Relaxed point defects in Cu3PSe2S2 (Pmn21)

Each is one defect in a periodic cell, named by the atoms that it adds and removes. Nearby atoms may have rearranged, and its site needn't be the most stable one. Unless it was free, the lattice is the bulk crystal's, which may come from another functional.

Ru in place of one P atom (Cu24P7RuS16Se16, charge +2, atomic moments summing to 0.9 μB), loosely relaxed in HSE06:
64
Lattice="7.3713 6.5077 -6.2372 7.3713 -6.5077 -6.2372 -7.3713 6.5077 -6.2372" pbc="T T T"
P 7.361 5.377 -15.657
S 5.675 4.392 -14.964
S 9.045 4.389 -14.962
Se 3.639 7.664 -14.761
Cu 1.862 4.353 -12.759
Cu 5.446 4.355 -12.698
Cu 9.276 4.356 -12.696
Cu 1.863 10.812 -12.714
P 3.646 7.705 -12.552
Cu -0.007 1.069 -12.466
Cu 7.359 1.1 -12.482
P 3.675 1.206 -12.543
P 11.047 1.206 -12.545
S 1.975 2.201 -11.891
S 5.365 2.206 -11.888
S 9.356 2.204 -11.891
S 1.945 8.681 -11.863
Se 3.623 5.621 -11.76
Se 7.361 5.34 -11.656
Se -0.013 5.372 -11.622
Se -0.01 11.843 -11.634
Cu -1.88 2.221 -9.598
Cu 1.855 2.22 -9.595
Cu 5.564 2.203 -9.63
Cu 9.154 2.199 -9.634
Cu -1.796 8.795 -9.571
Cu 1.77 8.792 -9.574
P 7.359 -1.213 -9.473
Cu 3.69 -1.081 -9.36
Cu 11.027 -1.078 -9.368
P 7.362 5.321 -9.427
Ru -0.011 5.233 -9.33
Cu 3.768 5.444 -9.337
S 5.672 -2.209 -8.797
S 9.048 -2.206 -8.795
S 5.682 4.317 -8.75
Se 7.36 0.856 -8.72
Se -0.012 0.954 -8.7
S -1.908 4.299 -8.738
S 1.888 4.3 -8.741
S 9.039 4.314 -8.749
Se -0.013 7.426 -8.678
Se 3.71 1.157 -8.522
Se -3.643 7.694 -8.543
Se 3.619 7.694 -8.544
Cu 5.481 -2.154 -6.524
Cu -1.962 4.293 -6.494
Cu 1.942 4.295 -6.495
Cu 5.496 4.299 -6.478
Cu -0.009 1.064 -6.281
Cu 7.362 1.077 -6.314
P 3.703 1.198 -6.313
S 5.377 -4.305 -5.655
S -2.021 2.153 -5.647
S 2.001 2.156 -5.646
S 5.405 2.172 -5.622
Se 3.724 -0.885 -5.519
Se -0.011 5.298 -5.462
Se -3.724 5.655 -5.539
Se 3.707 5.653 -5.544
Cu -1.827 2.148 -3.382
Cu 1.803 2.151 -3.381
Cu 3.582 -1.065 -3.094
Se -0.011 0.88 -2.422

Ru in place of one P atom (Cu24P7RuS16Se16, charge +1), loosely relaxed in HSE06:
64
Lattice="7.3713 6.5077 -6.2372 7.3713 -6.5077 -6.2372 -7.3713 6.5077 -6.2372" pbc="T T T"
P 7.361 5.365 -15.649
S 5.678 4.375 -14.963
S 9.044 4.371 -14.961
Se 3.65 7.653 -14.756
Cu 1.811 4.349 -12.751
Cu 5.435 4.356 -12.694
Cu 9.285 4.357 -12.692
Cu 1.873 10.837 -12.715
Cu -0.006 1.075 -12.454
Cu 7.363 1.118 -12.525
P 3.688 1.212 -12.532
P 11.036 1.211 -12.532
P 3.649 7.711 -12.544
S 1.982 2.201 -11.882
S 5.371 2.211 -11.866
S 9.352 2.21 -11.868
S 1.965 8.709 -11.877
Se 3.602 5.626 -11.765
Se 7.36 5.328 -11.648
Se -0.011 5.403 -11.569
Se -0.01 11.844 -11.626
Cu -1.868 2.218 -9.59
Cu 1.847 2.216 -9.588
Cu 5.554 2.211 -9.603
Cu 9.172 2.211 -9.605
Cu -1.754 8.769 -9.582
Cu 1.733 8.767 -9.586
P 7.361 -1.198 -9.459
Cu 3.688 -1.09 -9.358
Cu 11.032 -1.088 -9.365
P 7.362 5.326 -9.423
Ru -0.011 5.16 -9.274
Cu 3.764 5.464 -9.349
S 5.673 -2.201 -8.785
S 9.048 -2.2 -8.785
Se -0.01 0.94 -8.692
Se 7.362 0.873 -8.7
S -1.948 4.285 -8.718
S 1.927 4.285 -8.719
S 5.676 4.335 -8.748
S 9.048 4.333 -8.747
Se -0.011 7.376 -8.67
Se 3.703 1.146 -8.517
Se -3.626 7.712 -8.533
Se 3.604 7.711 -8.534
Cu 5.539 -2.159 -6.512
Cu -1.928 4.274 -6.477
Cu 1.902 4.276 -6.476
Cu 5.483 4.326 -6.48
Cu -0.01 1.053 -6.275
Cu 7.36 1.066 -6.281
P 3.702 1.203 -6.305
S 5.372 -4.308 -5.644
S -2.009 2.141 -5.628
S 1.99 2.142 -5.629
S 5.386 2.201 -5.635
Se 3.748 -0.882 -5.527
Se -3.704 5.657 -5.537
Se 3.685 5.655 -5.542
Se -0.013 5.33 -5.444
Cu -1.832 2.151 -3.363
Cu 1.811 2.152 -3.364
Cu 3.585 -1.043 -3.11
Se -0.01 0.882 -2.41

Ru in place of one P atom (Cu24P7RuS16Se16, atomic moments summing to 0.9 μB), relaxed in HSE06:
64
Lattice="7.3713 6.5077 -6.2372 7.3713 -6.5077 -6.2372 -7.3713 6.5077 -6.2372" pbc="T T T"
P 7.368 5.356 -15.637
S 5.683 4.363 -14.958
S 9.053 4.363 -14.957
Se 3.654 7.646 -14.743
Cu 1.809 4.335 -12.748
Cu 5.45 4.339 -12.69
Cu 9.282 4.34 -12.69
Cu 1.882 10.83 -12.702
Cu -0.002 1.073 -12.453
Cu 7.368 1.118 -12.525
P 3.682 1.209 -12.527
P 11.053 1.209 -12.527
P 3.666 7.699 -12.531
S 1.985 2.199 -11.87
S 5.371 2.203 -11.856
S 9.365 2.202 -11.857
S 1.98 8.701 -11.865
Se 3.624 5.628 -11.761
Se 7.366 5.325 -11.631
Se -0.004 5.381 -11.581
Se -0.004 11.842 -11.617
Cu -1.862 2.21 -9.585
Cu 1.854 2.208 -9.586
Cu 5.556 2.209 -9.594
Cu 9.181 2.21 -9.595
Cu -1.76 8.756 -9.585
Cu 1.75 8.756 -9.586
P 7.367 -1.198 -9.454
P 7.368 5.321 -9.412
Cu 3.69 -1.095 -9.346
Cu 11.047 -1.095 -9.347
Ru -0.005 5.173 -9.276
Cu 3.763 5.451 -9.341
S 5.68 -2.201 -8.778
S 9.055 -2.201 -8.778
Se -0.004 0.934 -8.683
Se 7.368 0.871 -8.689
S -1.932 4.276 -8.709
S 1.923 4.276 -8.711
S 5.68 4.331 -8.735
S 9.055 4.33 -8.734
Se -0.005 7.391 -8.668
Se 3.71 1.139 -8.506
Se -3.635 7.704 -8.518
Se 3.626 7.705 -8.518
Cu 5.553 -2.172 -6.511
Cu -1.916 4.273 -6.472
Cu 1.909 4.276 -6.473
Cu 5.483 4.319 -6.466
Cu -0.004 1.054 -6.261
Cu 7.366 1.051 -6.263
P 3.697 1.191 -6.293
S 5.379 -4.309 -5.632
S -1.999 2.147 -5.613
S 1.991 2.148 -5.615
S 5.383 2.193 -5.626
Se 3.737 -0.88 -5.524
Se -3.693 5.655 -5.525
Se 3.687 5.655 -5.526
Se -0.004 5.335 -5.437
Cu -1.83 2.158 -3.352
Cu 1.823 2.16 -3.354
Cu 3.6 -1.057 -3.103
Se -0.003 0.877 -2.407

Ru in place of one P atom (Cu24P7RuS16Se16, charge -1), loosely relaxed in HSE06:
64
Lattice="7.3713 6.5077 -6.2372 7.3713 -6.5077 -6.2372 -7.3713 6.5077 -6.2372" pbc="T T T"
Cu 3.678 5.416 -15.578
P 7.368 5.356 -15.634
S 5.681 4.366 -14.959
S 9.055 4.366 -14.957
Se 3.657 7.646 -14.737
Cu 1.812 4.336 -12.752
Cu 5.455 4.33 -12.694
Cu 9.273 4.33 -12.693
Cu 1.886 10.823 -12.698
Cu -0.003 1.077 -12.451
Cu 7.368 1.119 -12.539
P 3.672 1.207 -12.532
P 11.064 1.207 -12.531
P 3.678 7.695 -12.525
S 1.985 2.204 -11.873
S 5.362 2.197 -11.855
S 9.374 2.196 -11.855
S 1.987 8.693 -11.864
Se 3.644 5.635 -11.76
Se -0.004 5.342 -11.62
Se 7.365 5.326 -11.624
Se -0.005 11.843 -11.617
Cu -1.865 2.209 -9.599
Cu 1.858 2.207 -9.601
Cu 5.551 2.209 -9.593
Cu 9.186 2.21 -9.593
Cu -1.79 8.755 -9.594
Cu 1.783 8.757 -9.595
P 7.368 -1.194 -9.458
P 7.367 5.315 -9.408
Cu 3.688 -1.091 -9.342
Ru -0.007 5.236 -9.278
Cu 3.739 5.428 -9.332
S 5.678 -2.196 -8.779
S 9.058 -2.197 -8.778
Se -0.004 0.937 -8.687
Se 7.368 0.872 -8.691
S -1.906 4.265 -8.701
S 1.894 4.264 -8.704
S 5.676 4.331 -8.731
S 9.058 4.33 -8.73
Se -0.003 7.472 -8.679
Se 3.707 1.138 -8.5
Se -3.661 7.692 -8.513
Se 3.654 7.693 -8.513
Cu 5.551 -2.171 -6.516
Cu -1.915 4.275 -6.474
Cu 1.915 4.277 -6.477
Cu 5.478 4.312 -6.461
Cu 7.365 1.023 -6.255
Cu -0.004 1.059 -6.262
P 3.684 1.187 -6.288
S 5.379 -4.303 -5.634
S -1.993 2.156 -5.604
S 1.985 2.157 -5.607
S 5.375 2.184 -5.624
Se 3.716 -0.874 -5.524
Se -3.691 5.655 -5.52
Se 3.685 5.655 -5.519
Se -0.002 5.342 -5.439
Cu -1.821 2.167 -3.345
Cu 1.816 2.168 -3.348
Cu 3.622 -1.08 -3.098
Se -0.003 0.868 -2.405

Ru in place of one P atom (Cu24P7RuS16Se16, charge -2, atomic moments summing to 0.9 μB), loosely relaxed in HSE06:
64
Lattice="7.3713 6.5077 -6.2372 7.3713 -6.5077 -6.2372 -7.3713 6.5077 -6.2372" pbc="T T T"
P 7.37 5.348 -15.632
S 5.676 4.374 -14.956
S 9.059 4.367 -14.946
Se 3.66 7.638 -14.753
Cu 5.451 4.336 -12.688
Cu 9.286 4.34 -12.677
Cu 1.949 10.84 -12.683
Cu 7.373 1.267 -12.59
Cu 1.709 4.341 -12.641
P 3.675 1.204 -12.517
P 11.046 1.197 -12.525
P 3.683 7.681 -12.536
Cu -0.036 7.421 -12.441
S 1.962 2.17 -11.894
S 1.988 8.677 -11.905
S 5.348 2.215 -11.823
S 9.376 2.211 -11.828
Se 3.625 5.623 -11.773
Se 7.368 5.326 -11.618
Se -0.011 11.798 -11.619
Se -0.034 5.325 -11.376
Cu 1.843 8.805 -9.653
P 7.372 -1.215 -9.561
Cu -1.854 2.146 -9.637
Cu 1.863 2.106 -9.629
Cu 5.621 2.188 -9.557
Cu 9.134 2.178 -9.557
Cu -1.829 8.787 -9.627
P 7.399 5.324 -9.392
Cu 3.871 5.48 -9.376
Cu 3.742 -1.144 -9.259
Cu 10.981 -1.128 -9.304
S 2.089 4.198 -8.86
Ru 0.123 5.235 -8.907
S -1.907 4.217 -8.807
S 5.693 -2.209 -8.687
S 9.039 -2.192 -8.667
Se -0.004 0.932 -8.67
S 5.722 4.331 -8.706
S 9.083 4.328 -8.722
Se 0.024 7.571 -8.748
Se 7.374 0.84 -8.616
Se 3.732 1.124 -8.507
Se -3.632 7.672 -8.515
Se 3.646 7.695 -8.526
Cu -2.147 4.153 -6.591
Cu 1.907 4.241 -6.645
Cu 5.652 -2.169 -6.434
Cu 5.404 4.345 -6.435
Cu 7.362 -5.485 -6.256
P 3.657 1.196 -6.294
Se -0.111 5.372 -6.343
Cu -0.009 1.074 -6.236
S 5.383 -4.348 -5.654
S -2.005 2.15 -5.59
S 1.963 2.199 -5.615
S 5.352 2.186 -5.649
Se 3.729 -0.857 -5.52
Se 3.584 5.637 -5.506
Se -3.659 5.663 -5.452
Cu -1.829 2.211 -3.326
Cu 1.868 2.244 -3.342
Cu 3.629 -1.078 -3.102
Se 0.028 0.886 -2.435

Ru in place of one P atom (Cu24P7RuS16Se16, charge -3), loosely relaxed in HSE06:
64
Lattice="7.3713 6.5077 -6.2372 7.3713 -6.5077 -6.2372 -7.3713 6.5077 -6.2372" pbc="T T T"
P 7.371 5.172 -15.534
S 5.4 4.395 -14.97
S 9.342 4.396 -14.97
Se 3.654 7.782 -14.74
Cu 1.875 4.315 -12.786
Cu 5.385 4.319 -12.721
Cu 9.353 4.321 -12.721
Cu 1.836 10.804 -12.707
Cu 7.372 1.081 -12.577
P 3.669 1.173 -12.549
P 11.072 1.173 -12.549
P 3.682 7.702 -12.516
S 1.985 2.174 -11.891
S 5.354 2.173 -11.874
S 9.388 2.174 -11.875
S 1.986 8.682 -11.846
Se 0.001 5.285 -11.675
Se 7.37 5.276 -11.674
Se 3.642 5.659 -11.709
Se -0.001 11.83 -11.579
Cu 5.651 2.145 -9.621
Cu 9.092 2.147 -9.623
Cu -1.786 2.154 -9.619
Cu 1.786 2.153 -9.621
Cu -1.867 8.807 -9.56
Cu 1.863 8.807 -9.56
P 7.371 -1.405 -9.36
Cu 3.683 -0.895 -9.423
Cu 11.061 -0.893 -9.422
P 7.371 5.329 -9.445
Cu -3.741 5.31 -9.287
Ru 0 5.299 -9.316
Cu 3.741 5.312 -9.287
S 5.375 -2.172 -8.791
S 9.371 -2.173 -8.791
S 5.713 4.297 -8.751
Se 0 0.846 -8.685
Se 7.372 0.768 -8.692
S -1.848 4.229 -8.728
S 1.847 4.228 -8.731
S 9.029 4.297 -8.75
Se -0.002 7.564 -8.724
Se 3.717 1.274 -8.504
Se -3.65 7.578 -8.522
Se 3.649 7.579 -8.523
Cu 5.498 -2.193 -6.548
Cu -1.848 4.253 -6.491
Cu 1.848 4.256 -6.493
Cu 5.533 4.297 -6.471
Cu 7.372 -5.475 -6.264
Cu 0 1.033 -6.29
Cu 7.371 0.995 -6.286
P 3.688 1.194 -6.28
S 5.385 -4.335 -5.653
S -1.984 2.149 -5.591
S 1.984 2.15 -5.595
S 5.384 2.175 -5.609
Se -3.685 5.624 -5.567
Se 3.685 5.624 -5.566
Se 3.728 -0.849 -5.473
Se 0 5.336 -5.404
Cu -1.9 2.209 -3.315
Cu 1.9 2.209 -3.318
Se 0.001 0.913 -2.463

Ru in place of one P atom (Cu24P7RuS16Se16, charge +3), loosely relaxed in HSE06:
64
Lattice="7.3713 6.5077 -6.2372 7.3713 -6.5077 -6.2372 -7.3713 6.5077 -6.2372" pbc="T T T"
P 7.369 5.352 -15.643
S 5.68 4.384 -14.955
S 9.047 4.363 -14.957
Se 3.642 7.65 -14.759
Cu 5.455 4.344 -12.68
Cu 9.308 4.349 -12.681
Cu 1.843 4.369 -12.747
Cu 1.899 10.82 -12.693
Cu 0.011 1.08 -12.46
Cu 7.357 1.108 -12.514
P 3.684 1.239 -12.529
P 11.052 1.208 -12.54
P 3.652 7.703 -12.539
S 1.979 2.218 -11.877
S 5.382 2.201 -11.857
S 9.36 2.19 -11.879
S 1.962 8.687 -11.86
Se 3.628 5.625 -11.759
Se 7.379 5.309 -11.641
Se -0.021 5.37 -11.59
Se 0.004 11.85 -11.641
Cu -1.873 2.195 -9.573
Cu 1.838 2.235 -9.558
Cu 5.551 2.22 -9.585
Cu 9.149 2.176 -9.619
Cu 1.745 8.744 -9.554
Cu -1.774 8.788 -9.574
P 7.361 -1.22 -9.449
Cu 11.04 -1.079 -9.385
P 7.398 5.313 -9.405
Cu 3.686 -1.088 -9.304
Ru 0.008 5.186 -9.288
Cu -3.735 5.427 -9.313
Cu 3.809 5.459 -9.335
S 5.678 -2.216 -8.781
S 9.056 -2.202 -8.793
Se -0.007 0.932 -8.69
Se 7.354 0.869 -8.699
S -1.885 4.249 -8.683
S 1.955 4.325 -8.733
S 5.712 4.331 -8.726
S 9.074 4.302 -8.737
Se -0.018 7.384 -8.663
Se 3.699 1.162 -8.513
Se -3.613 7.692 -8.525
Se 3.639 7.709 -8.54
Cu 5.505 -2.17 -6.505
Cu 1.85 4.286 -6.486
Cu -2.033 4.315 -6.433
Cu 5.483 4.332 -6.442
Cu -0.004 1.035 -6.26
Cu 7.389 1.049 -6.273
P 3.709 1.208 -6.294
S 5.386 -4.329 -5.638
S -2.012 2.144 -5.637
S 1.994 2.149 -5.627
S 5.402 2.19 -5.623
Se 3.752 -0.879 -5.513
Se -0.049 5.32 -5.452
Se 3.662 5.621 -5.543
Se -3.741 5.678 -5.476
Cu -1.775 2.131 -3.368
Cu 1.831 2.144 -3.36
Se 0.026 0.873 -2.397
